Relaxed structures from a DFT study of Ag at the Σ5 (310)[001] symmetric tilt grain boundary in fcc Rh

They can include metastable forms and reference structures, such as a clean host or a free molecule. Learned potentials proposed many of the starting structures, and made any amorphous part.

A periodic cell (AgRh151), relaxed in r2SCAN with the first 24 atoms held:
152
Lattice="7.6012 6.0093 0 -7.6012 6.0093 0 0 0 23.541" pbc="T T T"
Rh -1.9 2.79 0.584
Rh 1.9 2.79 0.584
Rh -1.9 8.799 0.584
Rh 1.9 8.799 0.584
Rh 0 0.885 0.99
Rh -3.801 6.894 0.99
Rh 0 6.894 0.99
Rh 3.801 6.894 0.99
Rh -5.701 5.105 1.767
Rh -1.9 5.105 1.767
Rh 1.9 5.105 1.767
Rh 5.701 5.105 1.767
Rh -1.9 2.1 21.774
Rh 1.9 2.1 21.774
Rh -1.9 8.109 21.774
Rh 1.9 8.109 21.774
Rh -3.8 3.89 22.551
Rh 0 3.889 22.551
Rh 3.8 3.89 22.551
Rh 0 9.899 22.551
Rh -5.701 5.795 22.957
Rh -1.9 5.795 22.957
Rh 1.9 5.794 22.957
Rh 5.701 5.795 22.957
Rh -3.801 3.292 2.265
Rh 0 3.293 2.264
Rh 3.801 3.292 2.265
Rh 0 9.302 2.264
Rh -5.698 7.505 2.851
Rh -1.9 7.505 2.851
Rh 1.901 7.504 2.852
Rh 5.703 7.505 2.851
Rh -3.801 5.686 3.481
Rh -0.003 5.686 3.48
Rh 3.8 5.685 3.484
Rh 0.001 11.695 3.48
Rh -1.9 3.879 4.106
Rh 1.899 3.879 4.107
Rh -1.901 9.889 4.107
Rh 1.899 9.888 4.106
Rh 0.004 2.082 4.681
Rh -3.801 8.088 4.685
Rh -0.004 8.091 4.682
Rh 3.8 8.089 4.681
Rh -5.7 6.296 5.26
Rh -1.903 6.297 5.26
Rh 1.893 6.299 5.261
Rh 5.707 6.3 5.26
Rh -3.802 4.483 5.879
Rh 0 4.482 5.88
Rh 3.798 4.486 5.873
Rh -0.003 10.492 5.88
Rh -1.902 2.67 6.496
Rh 1.904 2.671 6.507
Rh -1.91 8.68 6.508
Rh 1.897 8.679 6.497
Rh -0.002 0.879 7.076
Rh -3.804 6.893 7.097
Rh -0.005 6.888 7.075
Rh 3.797 6.89 7.081
Rh 1.904 5.087 7.649
Rh 5.69 5.087 7.649
Rh -5.703 5.088 7.652
Rh -1.905 5.088 7.652
Rh -3.803 3.267 8.274
Rh -0.001 3.278 8.274
Rh 3.798 3.29 8.298
Rh -0.005 9.287 8.274
Rh -5.711 7.461 8.914
Rh -1.899 7.46 8.915
Rh 1.899 7.466 8.909
Rh 5.694 7.467 8.909
Rh -3.804 5.634 9.483
Rh 0.003 5.679 9.481
Rh 3.798 5.671 9.508
Rh -0.01 11.687 9.48
Rh -1.9 3.852 9.98
Rh 1.859 3.886 9.999
Rh -1.867 9.896 9.998
Rh 1.893 9.861 9.979
Rh 0.003 2.074 10.782
Rh -0.006 8.084 10.783
Rh 3.798 8.098 10.794
Ag -3.805 8.067 10.982
Rh -5.748 6.132 11.184
Rh -1.861 6.134 11.184
Rh 1.888 6.199 11.19
Rh 5.707 6.199 11.191
Rh -1.9 3.246 12.35
Rh 1.891 9.256 12.35
Rh 1.824 3.296 12.367
Rh -1.833 9.305 12.367
Rh -3.807 5.151 12.763
Rh -0.009 5.161 12.809
Rh 3.794 5.16 12.771
Rh -0.003 11.17 12.809
Rh 1.896 6.943 13.536
Rh 5.696 6.943 13.536
Rh -5.709 6.951 13.513
Rh -1.901 6.952 13.513
Rh 3.797 8.747 14.035
Rh -3.804 8.768 14.017
Rh -0.021 2.737 14.061
Rh 0.012 8.746 14.061
Rh -5.696 4.54 14.628
Rh -1.914 4.54 14.627
Rh 1.895 4.54 14.643
Rh 5.697 4.54 14.644
Rh -3.804 6.355 15.239
Rh 0.001 0.34 15.26
Rh -0.006 6.349 15.26
Rh 3.798 6.348 15.258
Rh -1.906 2.141 15.887
Rh 1.904 2.141 15.873
Rh -1.907 8.151 15.873
Rh 1.903 8.151 15.886
Rh -3.803 3.933 16.46
Rh -0.005 3.935 16.463
Rh 3.798 3.934 16.462
Rh 0.001 9.944 16.464
Rh -5.7 5.725 17.034
Rh -1.908 5.725 17.034
Rh 1.895 5.725 17.042
Rh 5.699 5.725 17.042
Rh 0 1.521 17.657
Rh -3.804 7.53 17.654
Rh -0.005 7.531 17.658
Rh 3.798 7.53 17.662
Rh -1.902 3.327 18.282
Rh 1.898 3.327 18.279
Rh -1.901 9.336 18.279
Rh 1.899 9.336 18.282
Rh -3.803 5.116 18.857
Rh -0.005 5.117 18.858
Rh 3.798 5.117 18.858
Rh -0.001 11.125 18.858
Rh -5.703 6.909 19.431
Rh -1.905 6.909 19.431
Rh 1.894 6.909 19.434
Rh 5.7 6.909 19.434
Rh -0.002 2.703 20.061
Rh -3.803 8.711 20.059
Rh -0.002 8.712 20.062
Rh 3.799 8.712 20.063
Rh -5.701 4.514 20.689
Rh -1.9 4.514 20.689
Rh 1.9 4.514 20.689
Rh 5.701 4.514 20.689
Rh 0 0.301 21.276
Rh -3.801 6.309 21.275
Rh -0.001 6.309 21.276
Rh 3.8 6.308 21.274

A periodic cell (AgRh151), relaxed in r2SCAN with the first 24 atoms held:
152
Lattice="7.6012 6.0093 0 -7.6012 6.0093 0 0 0 23.541" pbc="T T T"
Rh -1.9 2.79 0.584
Rh 1.9 2.79 0.584
Rh -1.9 8.799 0.584
Rh 1.9 8.799 0.584
Rh 0 0.885 0.99
Rh -3.801 6.894 0.99
Rh 0 6.894 0.99
Rh 3.801 6.894 0.99
Rh -5.701 5.105 1.767
Rh -1.9 5.105 1.767
Rh 1.9 5.105 1.767
Rh 5.701 5.105 1.767
Rh -1.9 2.1 21.774
Rh 1.9 2.1 21.774
Rh -1.9 8.109 21.774
Rh 1.9 8.109 21.774
Rh -3.8 3.89 22.551
Rh 0 3.889 22.551
Rh 3.8 3.89 22.551
Rh 0 9.899 22.551
Rh -5.701 5.795 22.957
Rh -1.9 5.795 22.957
Rh 1.9 5.794 22.957
Rh 5.701 5.795 22.957
Rh -3.801 3.297 2.265
Rh 0 3.298 2.264
Rh 3.801 3.297 2.262
Rh 0 9.307 2.263
Rh -5.7 7.51 2.849
Rh -1.899 7.511 2.849
Rh 1.902 7.51 2.849
Rh -1.899 1.503 2.85
Rh -3.801 5.694 3.479
Rh -0.001 5.694 3.479
Rh 3.803 5.694 3.478
Rh -0.003 11.704 3.478
Rh -1.901 3.89 4.106
Rh 1.9 3.89 4.104
Rh -1.901 9.896 4.109
Rh 1.9 9.899 4.105
Rh 0 2.093 4.681
Rh -3.801 8.105 4.677
Rh 0.001 8.104 4.677
Rh 3.801 8.102 4.681
Rh -5.703 6.313 5.253
Rh -1.901 6.309 5.256
Rh 1.9 6.313 5.253
Rh 5.7 6.309 5.258
Rh -3.802 4.5 5.877
Rh -0.001 4.5 5.877
Rh 3.794 4.504 5.883
Rh 0.003 10.513 5.882
Rh -1.903 2.689 6.5
Rh 1.898 2.689 6.498
Rh -1.903 8.709 6.489
Rh 1.897 8.698 6.499
Rh -0.003 0.9 7.075
Rh -3.803 6.911 7.073
Rh -0.005 6.911 7.073
Rh 3.797 6.909 7.076
Rh -5.706 5.114 7.648
Rh 1.9 5.114 7.647
Rh -1.903 5.113 7.666
Rh 5.698 5.12 7.661
Rh -3.803 3.307 8.28
Rh -0.003 3.307 8.279
Rh 3.795 3.309 8.279
Rh -0.002 9.319 8.279
Rh 1.893 1.496 8.912
Rh -1.905 7.521 8.854
Rh 1.898 7.506 8.913
Rh 5.696 7.487 8.91
Rh -3.831 5.697 9.447
Rh 0.024 5.697 9.447
Rh 3.794 5.707 9.502
Rh -0.001 11.716 9.502
Rh -1.903 3.848 9.97
Rh 1.895 3.901 9.999
Rh -1.905 9.899 9.998
Rh 1.898 9.91 9.998
Rh 0.005 2.096 10.785
Rh 3.791 8.105 10.785
Rh -3.84 8.177 10.759
Rh 0.033 8.18 10.762
Rh -5.687 6.214 11.183
Ag -1.905 6.209 11.225
Rh 1.88 6.214 11.183
Rh 5.697 6.21 11.185
Rh -1.903 3.227 12.346
Rh 1.891 3.217 12.36
Rh -1.904 9.21 12.356
Rh 1.903 9.229 12.36
Rh -3.852 5.104 12.836
Rh 0.04 5.103 12.837
Rh 3.797 5.119 12.756
Rh -0.009 11.128 12.756
Rh -5.714 6.912 13.541
Rh 1.903 6.913 13.54
Rh 5.697 6.913 13.535
Rh -1.904 6.939 13.636
Rh -0.01 2.706 14.043
Rh -3.809 8.723 14.048
Rh 0.001 8.724 14.046
Rh 3.804 8.716 14.043
Rh -1.904 4.511 14.627
Rh 1.903 4.504 14.637
Rh 5.696 4.505 14.623
Rh 1.89 10.513 14.638
Rh -0.007 0.311 15.258
Rh -3.813 6.319 15.27
Rh 0.006 6.32 15.27
Rh 3.802 6.321 15.257
Rh -1.901 2.113 15.886
Rh 1.897 2.114 15.889
Rh -1.901 8.14 15.911
Rh 1.902 8.123 15.889
Rh -3.802 3.911 16.465
Rh -0.003 3.911 16.465
Rh 3.794 3.912 16.462
Rh 0.003 9.921 16.463
Rh -5.71 5.702 17.045
Rh -1.903 5.704 17.044
Rh 1.903 5.702 17.044
Rh 5.698 5.698 17.037
Rh -0.005 1.502 17.66
Rh -3.807 7.513 17.668
Rh 0.002 7.513 17.668
Rh 3.801 7.511 17.66
Rh -1.902 3.311 18.282
Rh 1.898 3.311 18.285
Rh -1.902 9.319 18.287
Rh 1.901 9.32 18.285
Rh -3.804 5.103 18.86
Rh -0.002 5.103 18.86
Rh 3.801 5.1 18.862
Rh -0.005 11.11 18.862
Rh -5.706 6.897 19.436
Rh -1.904 6.897 19.436
Rh 1.899 6.896 19.436
Rh 5.697 6.897 19.433
Rh -0.002 2.693 20.061
Rh -3.803 8.703 20.066
Rh -0.001 8.704 20.066
Rh 3.799 8.702 20.062
Rh -5.701 4.508 20.692
Rh -1.9 4.507 20.69
Rh 1.9 4.508 20.691
Rh 5.7 4.509 20.694
Rh -0.001 0.295 21.276
Rh -3.801 6.303 21.276
Rh 0 6.303 21.276
Rh 3.8 6.303 21.276

A periodic cell (AgRh151), relaxed in r2SCAN with the first 24 atoms held:
152
Lattice="7.6012 6.0093 0 -7.6012 6.0093 0 0 0 23.541" pbc="T T T"
Rh -1.9 2.79 0.584
Rh 1.9 2.79 0.584
Rh -1.9 8.799 0.584
Rh 1.9 8.799 0.584
Rh 0 0.885 0.99
Rh -3.801 6.894 0.99
Rh 0 6.894 0.99
Rh 3.801 6.894 0.99
Rh -5.701 5.105 1.767
Rh -1.9 5.105 1.767
Rh 1.9 5.105 1.767
Rh 5.701 5.105 1.767
Rh -1.9 2.1 21.774
Rh 1.9 2.1 21.774
Rh -1.9 8.109 21.774
Rh 1.9 8.109 21.774
Rh -3.8 3.89 22.551
Rh 0 3.889 22.551
Rh 3.8 3.89 22.551
Rh 0 9.899 22.551
Rh -5.701 5.795 22.957
Rh -1.9 5.795 22.957
Rh 1.9 5.794 22.957
Rh 5.701 5.795 22.957
Rh -3.8 3.299 2.266
Rh 0 3.3 2.266
Rh 3.8 3.3 2.263
Rh 0.001 9.309 2.264
Rh 1.901 1.504 2.849
Rh 1.902 7.513 2.85
Rh -1.899 1.503 2.85
Rh -1.899 7.51 2.852
Rh -3.801 5.696 3.481
Rh -0.001 5.696 3.482
Rh 3.798 5.7 3.481
Rh 0.002 11.71 3.481
Rh -1.901 3.893 4.11
Rh 1.9 3.89 4.107
Rh -1.901 9.906 4.102
Rh 1.899 9.899 4.107
Rh 0 2.097 4.683
Rh -3.802 8.106 4.682
Rh 0.001 8.105 4.682
Rh 3.8 8.106 4.683
Rh -5.705 6.314 5.256
Rh -1.901 6.319 5.272
Rh 1.903 6.314 5.256
Rh 5.7 6.322 5.264
Rh -3.802 4.502 5.882
Rh -0.001 4.502 5.883
Rh 3.797 4.509 5.879
Rh 0 10.519 5.88
Rh -1.903 2.691 6.505
Rh 1.897 2.699 6.506
Rh -1.903 8.725 6.465
Rh 1.898 8.708 6.506
Rh -0.002 0.906 7.084
Rh -3.832 6.902 7.061
Rh 0.025 6.903 7.061
Rh 3.794 6.915 7.085
Rh -1.904 5.088 7.65
Rh -5.7 5.121 7.662
Rh 1.893 5.121 7.662
Rh 5.698 5.109 7.661
Rh -3.807 3.308 8.288
Rh 0.001 3.308 8.288
Rh 3.779 3.344 8.279
Rh 0.015 9.352 8.279
Rh -5.683 7.506 8.92
Ag -1.905 7.519 8.915
Rh 1.874 7.506 8.921
Rh 5.696 7.506 8.914
Rh -3.822 5.676 9.54
Rh 0.015 5.677 9.538
Rh 3.796 5.721 9.502
Rh -0.002 11.731 9.502
Rh -1.903 3.902 9.999
Rh 1.903 3.903 10.011
Rh 1.89 9.913 10.01
Rh -1.905 9.955 10.031
Rh -0.001 2.121 10.781
Rh -3.836 8.148 10.848
Rh 0.028 8.149 10.844
Rh 3.797 8.13 10.782
Rh -5.715 6.222 11.197
Rh -1.904 6.188 11.221
Rh 1.907 6.223 11.197
Rh 5.698 6.237 11.193
Rh -1.904 3.217 12.356
Rh 1.887 3.223 12.366
Rh -1.904 9.221 12.364
Rh 1.906 9.231 12.365
Rh -3.821 5.109 12.774
Rh 0.006 5.109 12.775
Rh 3.797 5.119 12.758
Rh -0.011 11.128 12.758
Rh -5.71 6.91 13.546
Rh 1.898 6.91 13.546
Rh 5.696 6.91 13.545
Rh -1.905 6.903 13.553
Rh -0.007 2.703 14.048
Rh -3.805 8.712 14.044
Rh -0.003 8.711 14.044
Rh 3.799 8.713 14.048
Rh -1.905 4.499 14.631
Rh 1.897 4.501 14.633
Rh -1.906 10.51 14.627
Rh 1.893 10.511 14.632
Rh -0.004 0.306 15.259
Rh -3.805 6.316 15.26
Rh -0.002 6.316 15.261
Rh 3.798 6.315 15.259
Rh -1.902 2.111 15.89
Rh 1.899 2.111 15.887
Rh -1.902 8.122 15.886
Rh 1.9 8.121 15.888
Rh -3.803 3.908 16.462
Rh -0.002 3.907 16.463
Rh 3.798 3.907 16.461
Rh -0.002 9.916 16.461
Rh -5.706 5.698 17.039
Rh -1.904 5.699 17.039
Rh 1.898 5.699 17.04
Rh 5.697 5.696 17.038
Rh -0.003 1.498 17.661
Rh -3.804 7.508 17.66
Rh -0.002 7.509 17.66
Rh 3.798 7.508 17.661
Rh -1.902 3.309 18.282
Rh 1.899 3.309 18.282
Rh -1.902 9.318 18.282
Rh 1.899 9.318 18.282
Rh -3.804 5.1 18.858
Rh -0.003 5.1 18.859
Rh 3.798 5.1 18.859
Rh -0.003 11.109 18.858
Rh -5.705 6.896 19.433
Rh -1.904 6.896 19.433
Rh 1.897 6.895 19.434
Rh 5.697 6.896 19.433
Rh -0.002 2.692 20.061
Rh -3.803 8.701 20.061
Rh -0.002 8.701 20.061
Rh 3.798 8.701 20.061
Rh -5.701 4.507 20.69
Rh -1.901 4.507 20.69
Rh 1.9 4.507 20.69
Rh 5.7 4.507 20.69
Rh -0.001 0.294 21.275
Rh -3.801 6.303 21.275
Rh -0.001 6.303 21.276
Rh 3.8 6.303 21.275

A periodic cell (AgRh151), relaxed in r2SCAN with the first 24 atoms held:
152
Lattice="7.6012 6.0093 0 -7.6012 6.0093 0 0 0 23.541" pbc="T T T"
Rh -1.9 2.79 0.584
Rh 1.9 2.79 0.584
Rh -1.9 8.799 0.584
Rh 1.9 8.799 0.584
Rh 0 0.885 0.99
Rh -3.801 6.894 0.99
Rh 0 6.894 0.99
Rh 3.801 6.894 0.99
Rh -5.701 5.105 1.767
Rh -1.9 5.105 1.767
Rh 1.9 5.105 1.767
Rh 5.701 5.105 1.767
Rh -1.9 2.1 21.774
Rh 1.9 2.1 21.774
Rh -1.9 8.109 21.774
Rh 1.9 8.109 21.774
Rh -3.8 3.89 22.551
Rh 0 3.889 22.551
Rh 3.8 3.89 22.551
Rh 0 9.899 22.551
Rh -5.701 5.795 22.957
Rh -1.9 5.795 22.957
Rh 1.9 5.794 22.957
Rh 5.701 5.795 22.957
Rh -3.801 3.295 2.269
Rh 0.001 3.298 2.264
Rh 3.8 3.297 2.265
Rh -0.001 9.307 2.263
Rh -1.897 1.503 2.848
Rh 1.899 7.512 2.848
Rh 1.901 1.502 2.851
Rh -1.9 7.512 2.851
Rh -3.802 5.695 3.479
Rh -0.001 5.696 3.479
Rh 3.8 5.693 3.481
Rh -0.001 11.705 3.479
Rh -1.896 3.893 4.11
Rh 1.901 3.89 4.108
Rh -1.903 9.899 4.108
Rh 1.895 9.902 4.11
Rh 0 2.095 4.684
Rh -3.8 8.102 4.683
Rh 0 8.103 4.684
Rh 3.801 8.109 4.667
Rh -5.702 6.311 5.258
Rh -1.901 6.311 5.257
Rh 1.9 6.314 5.259
Rh 5.699 6.313 5.26
Rh -3.803 4.505 5.884
Rh -0.003 4.503 5.879
Rh 3.799 4.502 5.896
Rh 0 10.512 5.879
Rh -1.907 2.691 6.503
Rh 1.901 2.69 6.502
Rh -1.907 8.698 6.502
Rh 1.901 8.699 6.503
Rh -0.002 0.902 7.077
Rh -3.805 6.902 7.079
Rh -0.006 6.911 7.078
Rh 3.797 6.927 7.051
Rh 1.877 5.103 7.64
Rh 5.718 5.103 7.641
Rh -5.7 5.109 7.654
Rh -1.909 5.11 7.654
Rh -3.804 3.295 8.296
Rh -0.009 3.309 8.276
Rh 3.798 3.264 8.282
Rh 0.002 9.318 8.276
Rh -1.883 1.515 8.916
Rh -5.707 7.5 8.913
Rh -1.904 7.5 8.914
Rh 1.875 7.524 8.916
Rh -3.804 5.707 9.502
Rh -0.003 5.713 9.493
Ag 3.796 5.681 9.538
Rh -0.003 11.722 9.494
Rh -1.906 3.906 10.007
Rh 1.834 3.883 10.012
Rh -1.842 9.892 10.011
Rh 1.899 9.915 10.007
Rh 0.001 2.115 10.785
Rh -3.803 8.135 10.774
Rh -0.006 8.125 10.784
Rh 3.797 8.191 10.843
Rh -5.704 6.222 11.187
Rh -1.904 6.223 11.187
Rh 1.841 6.226 11.211
Rh 5.752 6.224 11.211
Rh -1.889 3.224 12.365
Rh 1.897 3.223 12.364
Rh -1.904 9.233 12.364
Rh 1.883 9.234 12.365
Rh -3.807 5.126 12.763
Rh -0.017 5.119 12.778
Rh 3.794 5.132 12.774
Rh 0.004 11.129 12.779
Rh -5.705 6.914 13.541
Rh -1.907 6.914 13.541
Rh 1.897 6.915 13.553
Rh 5.694 6.915 13.553
Rh -0.002 2.711 14.049
Rh -3.804 8.724 14.045
Rh -0.006 8.72 14.048
Rh 3.797 8.719 14.037
Rh -5.702 4.508 14.633
Rh -1.908 4.508 14.633
Rh 1.896 4.507 14.634
Rh 5.696 4.507 14.634
Rh -0.001 0.313 15.261
Rh -3.804 6.322 15.258
Rh -0.005 6.323 15.26
Rh 3.797 6.322 15.26
Rh -1.902 2.12 15.889
Rh 1.901 2.116 15.887
Rh -1.903 8.126 15.887
Rh 1.899 8.129 15.889
Rh -3.803 3.912 16.463
Rh -0.002 3.913 16.463
Rh 3.798 3.912 16.463
Rh -0.002 9.922 16.463
Rh -5.704 5.703 17.039
Rh -1.904 5.703 17.039
Rh 1.896 5.704 17.04
Rh 5.698 5.704 17.04
Rh -0.002 1.504 17.661
Rh -3.803 7.512 17.661
Rh -0.003 7.513 17.661
Rh 3.798 7.513 17.662
Rh -1.902 3.312 18.283
Rh 1.899 3.312 18.282
Rh -1.902 9.322 18.282
Rh 1.899 9.322 18.283
Rh -3.803 5.103 18.86
Rh -0.003 5.103 18.859
Rh 3.798 5.103 18.859
Rh -0.002 11.113 18.859
Rh -5.705 6.899 19.433
Rh -1.904 6.899 19.433
Rh 1.897 6.898 19.434
Rh 5.698 6.898 19.434
Rh -0.002 2.694 20.062
Rh -3.802 8.703 20.062
Rh -0.002 8.704 20.062
Rh 3.799 8.703 20.063
Rh -5.702 4.509 20.691
Rh -1.9 4.508 20.691
Rh 1.9 4.508 20.69
Rh 5.701 4.508 20.69
Rh 0 0.295 21.275
Rh -3.801 6.303 21.275
Rh -0.001 6.304 21.276
Rh 3.8 6.304 21.276

A periodic cell (AgRh151), relaxed in r2SCAN with the first 24 atoms held:
152
Lattice="7.6012 6.0093 0 -7.6012 6.0093 0 0 0 23.541" pbc="T T T"
Rh -1.9 2.79 0.584
Rh 1.9 2.79 0.584
Rh -1.9 8.799 0.584
Rh 1.9 8.799 0.584
Rh 0 0.885 0.99
Rh -3.801 6.894 0.99
Rh 0 6.894 0.99
Rh 3.801 6.894 0.99
Rh -5.701 5.105 1.767
Rh -1.9 5.105 1.767
Rh 1.9 5.105 1.767
Rh 5.701 5.105 1.767
Rh -1.9 2.1 21.774
Rh 1.9 2.1 21.774
Rh -1.9 8.109 21.774
Rh 1.9 8.109 21.774
Rh -3.8 3.89 22.551
Rh 0 3.889 22.551
Rh 3.8 3.89 22.551
Rh 0 9.899 22.551
Rh -5.701 5.795 22.957
Rh -1.9 5.795 22.957
Rh 1.9 5.794 22.957
Rh 5.701 5.795 22.957
Rh -3.801 3.296 2.266
Rh 0 3.299 2.262
Rh 3.801 3.296 2.266
Rh 0 9.309 2.263
Rh -1.891 1.504 2.856
Rh -5.697 7.51 2.852
Rh -1.901 7.51 2.852
Rh 1.894 7.513 2.855
Rh -3.801 5.692 3.481
Rh -0.001 5.694 3.481
Rh 3.8 5.702 3.471
Rh -0.001 11.704 3.481
Rh -1.901 3.887 4.107
Rh 1.898 3.891 4.107
Rh -1.9 9.9 4.107
Rh 1.9 9.897 4.107
Rh 0.001 2.093 4.684
Rh -3.801 8.104 4.697
Rh -0.001 8.103 4.683
Rh 3.801 8.105 4.688
Rh -5.7 6.306 5.26
Rh -1.903 6.306 5.26
Rh 1.897 6.314 5.259
Rh 5.702 6.314 5.259
Rh 3.799 4.524 5.849
Rh -3.802 4.492 5.885
Rh -0.005 4.503 5.883
Rh 0.001 10.512 5.883
Rh -1.904 2.688 6.507
Rh 1.869 2.677 6.48
Rh -1.874 8.686 6.481
Rh 1.898 8.697 6.508
Rh -0.001 0.899 7.084
Rh -3.805 6.872 7.069
Rh -0.007 6.908 7.084
Rh 3.796 6.895 7.089
Rh -5.705 5.107 7.661
Rh -1.904 5.108 7.662
Rh 1.882 5.128 7.655
Rh 5.713 5.128 7.655
Rh -3.803 3.304 8.29
Rh 0.009 3.303 8.287
Ag 3.797 3.282 8.322
Rh -0.015 9.312 8.287
Rh -5.734 7.479 8.949
Rh -1.878 7.48 8.949
Rh 1.894 7.5 8.918
Rh 5.7 7.5 8.918
Rh -3.804 5.717 9.506
Rh -0.001 5.698 9.506
Rh 3.797 5.747 9.528
Rh -0.006 11.706 9.505
Rh -1.903 3.89 9.999
Rh 1.834 3.914 10.039
Rh -1.843 9.923 10.037
Rh 1.897 9.899 9.998
Rh -0.006 2.106 10.812
Rh 0.001 8.116 10.809
Rh 3.799 8.117 10.795
Rh -3.803 8.055 10.9
Rh -5.721 6.188 11.197
Rh -1.888 6.189 11.197
Rh 1.895 6.224 11.195
Rh 5.699 6.223 11.195
Rh -1.906 3.23 12.359
Rh 1.89 3.232 12.369
Rh -1.897 9.24 12.369
Rh 1.899 9.239 12.358
Rh -3.807 5.127 12.77
Rh -0.002 5.131 12.777
Rh 3.794 5.127 12.76
Rh -0.011 11.14 12.777
Rh -5.707 6.919 13.539
Rh -1.904 6.919 13.54
Rh 1.897 6.921 13.543
Rh 5.695 6.921 13.543
Rh -0.006 2.715 14.046
Rh -3.805 8.722 14.034
Rh -0.001 8.723 14.045
Rh 3.797 8.726 14.044
Rh -5.706 4.511 14.631
Rh -1.905 4.511 14.631
Rh 1.899 4.513 14.633
Rh 5.693 4.512 14.632
Rh -0.003 0.315 15.257
Rh -3.804 6.325 15.255
Rh -0.004 6.324 15.258
Rh 3.798 6.325 15.257
Rh -1.902 2.12 15.886
Rh 1.9 2.12 15.884
Rh -1.902 8.13 15.884
Rh 1.9 8.13 15.886
Rh -3.803 3.916 16.461
Rh -0.002 3.915 16.462
Rh 3.799 3.913 16.462
Rh -0.002 9.924 16.461
Rh -5.704 5.706 17.037
Rh -1.904 5.706 17.038
Rh 1.897 5.706 17.037
Rh 5.698 5.705 17.037
Rh -0.002 1.505 17.659
Rh -3.803 7.514 17.658
Rh -0.003 7.514 17.659
Rh 3.798 7.514 17.659
Rh -1.902 3.314 18.282
Rh 1.899 3.313 18.281
Rh -1.901 9.323 18.282
Rh 1.899 9.323 18.282
Rh -3.803 5.104 18.858
Rh -0.003 5.104 18.858
Rh 3.798 5.104 18.858
Rh -0.002 11.114 18.858
Rh -5.704 6.899 19.432
Rh -1.904 6.899 19.433
Rh 1.896 6.899 19.432
Rh 5.698 6.899 19.432
Rh -0.002 2.695 20.061
Rh -3.803 8.704 20.061
Rh -0.002 8.704 20.061
Rh 3.799 8.704 20.06
Rh -5.701 4.509 20.69
Rh -1.901 4.509 20.689
Rh 1.9 4.509 20.689
Rh 5.701 4.509 20.689
Rh 0 0.296 21.275
Rh -3.801 6.305 21.275
Rh 0 6.305 21.275
Rh 3.8 6.303 21.273
